Relaxed structures from a DFT study of the aqueous equilibrium [Pd(OH)3(H2O)]⁻ ⇌ [Pd(OH)4]²⁻ + H⁺

They can include metastable forms and fragments. Learned potentials proposed many of the starting structures.

A dissolved species (4 H, 4 O and 1 Pd atoms, charge -2, singlet), relaxed in B3LYP-D4 in a continuum of water:
9
pbc="F F F"
Pd 0.007 -0.005 0.005
O -1.333 -0.641 1.407
O -0.457 -1.612 -1.164
O 1.346 0.63 -1.4
O 0.47 1.603 1.176
H 1.727 1.455 -1.067
H 0.075 -1.53 -1.969
H -0.089 1.538 1.965
H -1.746 -1.438 1.046

A dissolved species (4 H, 4 O and 1 Pd atoms, charge -2, singlet), relaxed in B3LYP-D4 in a continuum of water:
9
pbc="F F F"
Pd -0.028 0.127 -0.131
O -0.307 1.43 -1.681
O 0.292 -1.167 1.414
O -2.054 0.152 0.137
O 1.982 0.179 -0.48
H 0.568 1.586 -2.065
H -0.565 -1.441 1.774
H -2.271 -0.426 0.883
H 2.383 -0.439 0.148

A dissolved species (2 H, 3 O and 1 Pd atoms, charge -2, singlet), relaxed in B3LYP-D4 in a continuum of water:
6
pbc="F F F"
Pd -0.557 0.014 0.65
O -1.511 0.727 -1.082
O 1.143 -0.255 -0.388
O 0.027 -0.58 2.378
H -0.876 0.711 -1.812
H 1.774 -0.616 0.255

A dissolved species with 12 outer waters (28 H, 16 O and 1 Pd atoms, charge -2, singlet), relaxed in B3LYP-D4 in a continuum of water:
45
pbc="F F F"
Pd -0.739 -0.632 0.255
O -2.668 -0.744 -0.392
O 1.203 -0.476 0.857
O -1.329 0.417 1.907
O -0.139 -1.632 -1.408
H -3.254 -0.581 0.369
H -0.817 -2.3 -1.611
H -0.778 0.107 2.644
H 1.717 -1.151 0.389
O -0.514 0.236 -3.265
H -0.396 -0.478 -2.567
H -1.377 0.647 -3.032
O 1.012 -1.45 -4.971
H 1.581 -1.607 -4.186
H 0.341 -0.833 -4.614
O 1.902 1.887 0.016
H 2.767 2.107 0.391
H 1.688 0.951 0.351
O 1.994 1.287 -2.694
H 1.972 1.561 -1.747
H 1.062 1.052 -2.91
O -3.907 0.049 2.194
H -2.908 0.187 2.177
H -4.044 -0.738 2.741
O -2.805 -3.055 -1.648
H -2.833 -2.178 -1.156
H -3.122 -2.85 -2.539
O 1.265 -0.336 3.505
H 1.295 -0.424 2.508
H 1.286 0.633 3.677
O -2.939 1.136 -2.215
H -3.722 0.914 -2.739
H -2.886 0.422 -1.502
O -0.212 2.819 1.616
H 0.524 2.624 0.995
H -0.685 1.938 1.699
O 2.335 -1.538 -2.429
H 2.395 -0.56 -2.492
H 1.442 -1.673 -2.007
O 1.186 2.44 3.932
H 2.054 2.859 3.828
H 0.69 2.667 3.1
O 3.458 -1.514 4.61
H 4.227 -1.122 4.171
H 2.676 -1.067 4.192

A dissolved species with 12 outer waters (28 H, 16 O and 1 Pd atoms, charge -2, singlet), relaxed in B3LYP-D4 in a continuum of water:
45
pbc="F F F"
Pd -0.24 -0.217 -0.147
O -2.274 -0.042 -0.051
O 1.797 -0.314 -0.231
O -0.202 -0.504 1.869
O -0.286 0.104 -2.164
H -2.569 -0.574 0.71
H -1.183 -0.091 -2.481
H 0.671 -0.858 2.118
H 2.034 -0.747 -1.067
O 0.635 2.621 -2.402
H 1.324 2.596 -1.705
H 0.239 1.708 -2.357
O -2.505 2.496 0.651
H -2.475 1.528 0.369
H -3.416 2.647 0.943
O 1.858 2.926 2.284
H 0.919 2.634 2.412
H 2.071 2.709 1.345
O -0.669 1.97 2.718
H -1.325 2.267 2.049
H -0.473 1.024 2.448
O -2.473 -1.666 2.446
H -2.863 -1.143 3.162
H -1.556 -1.272 2.308
O -2.48 -3.539 -2.391
H -2.748 -2.583 -2.405
H -2.691 -3.87 -3.277
O 0.264 -3.856 -1.89
H 0.716 -3.086 -2.302
H -0.691 -3.715 -2.075
O 3.298 1.013 3.574
H 2.794 1.742 3.122
H 4.229 1.271 3.5
O 1.515 -1.594 -2.944
H 0.784 -0.92 -2.744
H 1.72 -1.501 -3.885
O -3.099 -0.895 -2.343
H -2.871 -0.565 -1.408
H -4.003 -0.6 -2.524
O 2.493 2.191 -0.302
H 3.439 2.254 -0.499
H 2.276 1.197 -0.293
O 2.664 -1.295 2.088
H 2.927 -0.494 2.593
H 2.424 -0.959 1.179

A dissolved species with 12 outer waters (28 H, 16 O and 1 Pd atoms, charge -2, singlet), relaxed in B3LYP-D4 in a continuum of water:
45
pbc="F F F"
Pd -0.547 0.567 0.428
O -2.268 -0.485 0.772
O 1.141 1.649 0.097
O -0.208 0.62 2.437
O -0.865 0.353 -1.581
H -2.594 -0.228 1.653
H -1.829 0.328 -1.717
H 0.493 1.269 2.626
H 1.713 1.197 -0.553
O -1.089 -2.835 0.948
H -1.612 -1.974 0.89
H -0.399 -2.617 1.617
O 0.81 3.764 -1.463
H 0.612 3.291 -2.295
H 0.867 3.005 -0.805
O 0.71 -1.83 2.827
H 0.488 -2.08 3.736
H 0.381 -0.882 2.725
O 3.62 3.406 -1.677
H 2.678 3.68 -1.607
H 3.548 2.437 -1.788
O 0.493 1.648 -3.359
H -0.098 1.147 -2.699
H 0.185 1.397 -4.241
O -2.736 -4.81 1.854
H -3.27 -4.41 2.556
H -2.141 -4.078 1.546
O 2.222 2.342 2.363
H 2.114 3.302 2.424
H 1.873 2.098 1.446
O -2.576 0.603 3.561
H -1.633 0.661 3.214
H -2.563 -0.125 4.199
O -0.122 -2.228 -1.637
H -0.412 -1.269 -1.662
H -0.405 -2.534 -0.745
O -3.821 0 -1.281
H -4.065 -0.861 -1.651
H -3.296 -0.214 -0.447
O 2.564 -2.007 -1.705
H 2.87 -2.551 -2.446
H 1.575 -2.135 -1.681
O 2.809 0.704 -2.146
H 2.75 -0.275 -2.034
H 2.035 0.96 -2.698

A dissolved species with 12 outer waters (28 H, 16 O and 1 Pd atoms, charge -2, singlet), relaxed in B3LYP-D4 in a continuum of water:
45
pbc="F F F"
Pd 0.185 0.318 0.578
O -1.831 0.13 0.288
O 2.185 0.506 0.902
O -0.036 -0.26 2.522
O 0.401 0.949 -1.352
H -2.173 -0.443 0.998
H -0.139 0.366 -1.907
H 0.754 -0.776 2.751
H 2.625 0.605 0.042
O 2.336 2.657 2.515
H 1.533 2.522 3.062
H 2.32 1.88 1.889
O 0.066 -2.767 -1.764
H 0.862 -2.415 -2.229
H -0.651 -2.104 -1.897
O -2.282 -1.599 2.656
H -1.394 -1.122 2.686
H -2.83 -1.151 3.316
O -2.839 2.55 0.455
H -3.749 2.506 0.128
H -2.498 1.6 0.417
O -2.039 -0.956 -2.044
H -2.851 -1.481 -2.108
H -2.03 -0.565 -1.101
O 2.654 -1.881 2.031
H 1.98 -2.448 1.595
H 2.548 -0.994 1.584
O -0.061 1.99 3.895
H -0.062 1.105 3.412
H 0.056 1.768 4.83
O -1.086 3.151 -1.657
H -1.727 3.07 -0.916
H -0.47 2.376 -1.518
O 2.852 0.541 -2.024
H 3.171 1.248 -2.603
H 1.877 0.759 -1.819
O 2.399 -1.943 -3.018
H 2.618 -1.02 -2.726
H 2.277 -1.881 -3.977
O -2.474 1.463 -3.465
H -2.33 0.606 -3.007
H -2.024 2.118 -2.886
O 0.622 -3.432 0.818
H 0.421 -3.167 -0.117
H 0.833 -4.376 0.766

A dissolved species with 12 outer waters (28 H, 16 O and 1 Pd atoms, charge -2, singlet), relaxed in B3LYP-D4 in a continuum of water:
45
pbc="F F F"
Pd 0.305 1.009 0.055
O -1.734 1.044 -0.018
O 2.344 0.932 0.151
O 0.22 1.583 2.01
O 0.394 0.364 -1.88
H -2.025 1.779 0.548
H -0.47 0.529 -2.3
H 1.079 1.973 2.247
H 2.677 1.148 -0.737
O 2.707 -1.736 0.353
H 2.614 -0.745 0.312
H 2.067 -2.041 -0.323
O 2.628 1.392 -2.804
H 1.739 1 -2.545
H 3.116 0.658 -3.205
O -1.955 -5.56 0.015
H -2.679 -5.897 -0.533
H -1.881 -4.604 -0.23
O -2.445 0.812 -2.557
H -2.768 -0.114 -2.616
H -2.267 0.953 -1.583
O -1.733 -2.913 -0.654
H -1.888 -2.305 0.12
H -0.828 -2.692 -0.991
O -0.242 -0.707 3.233
H -0.586 -0.503 4.115
H -0.033 0.188 2.817
O 3.025 2.578 2.016
H 2.838 1.924 1.257
H 3.707 2.161 2.562
O 3.658 5.035 0.993
H 4.295 4.88 0.279
H 3.464 4.134 1.354
O -2.267 -1.17 1.339
H -1.594 -1.125 2.055
H -2.113 -0.32 0.826
O 0.72 -2.2 -1.625
H 0.948 -2.577 -2.487
H 0.591 -1.202 -1.78
O -1.894 3.14 2.158
H -1.057 2.58 2.17
H -2.443 2.784 2.871
O -3.275 -1.889 -2.664
H -4.203 -1.991 -2.406
H -2.756 -2.292 -1.919

A dissolved species with 12 outer waters (28 H, 16 O and 1 Pd atoms, charge -2, singlet), relaxed in B3LYP-D4 in a continuum of water:
45
pbc="F F F"
Pd -0.664 -0.158 -0.159
O -2.623 -0.7 -0.19
O 1.311 0.334 -0.085
O -0.949 0.78 1.631
O -0.369 -1.072 -1.953
H -3.121 -0.053 0.339
H -1.15 -1.602 -2.176
H -0.288 1.491 1.693
H 1.761 -0.015 -0.872
O 3.02 1.455 3.287
H 2.817 0.569 2.888
H 3.977 1.564 3.182
O -0.387 0.889 -3.702
H -0.355 0.131 -3.033
H 0.199 0.616 -4.422
O 2.22 -0.864 2.08
H 1.395 -1.031 2.597
H 1.888 -0.433 1.229
O -3.036 0.684 -4.326
H -3.123 0.412 -5.252
H -2.06 0.786 -4.178
O 1.504 2.62 1.21
H 2.058 2.341 1.972
H 1.489 1.809 0.623
O 2.201 -1.51 -2.354
H 1.207 -1.445 -2.262
H 2.397 -1.088 -3.204
O -3.529 -1.5 -2.564
H -3.23 -1.152 -1.677
H -3.381 -0.756 -3.186
O -0.243 -1.072 3.352
H -0.554 -0.334 2.735
H -0.231 -0.678 4.236
O -2.719 -3.041 1.05
H -2.696 -2.152 0.581
H -3.396 -3.55 0.581
O 2.654 4.729 -0.078
H 2.259 3.944 0.383
H 3.45 4.384 -0.51
O 3.27 -3.237 1.195
H 3.957 -3.486 1.83
H 2.901 -2.387 1.545
O -3.483 1.461 1.711
H -3.849 1.054 2.509
H -2.497 1.261 1.744
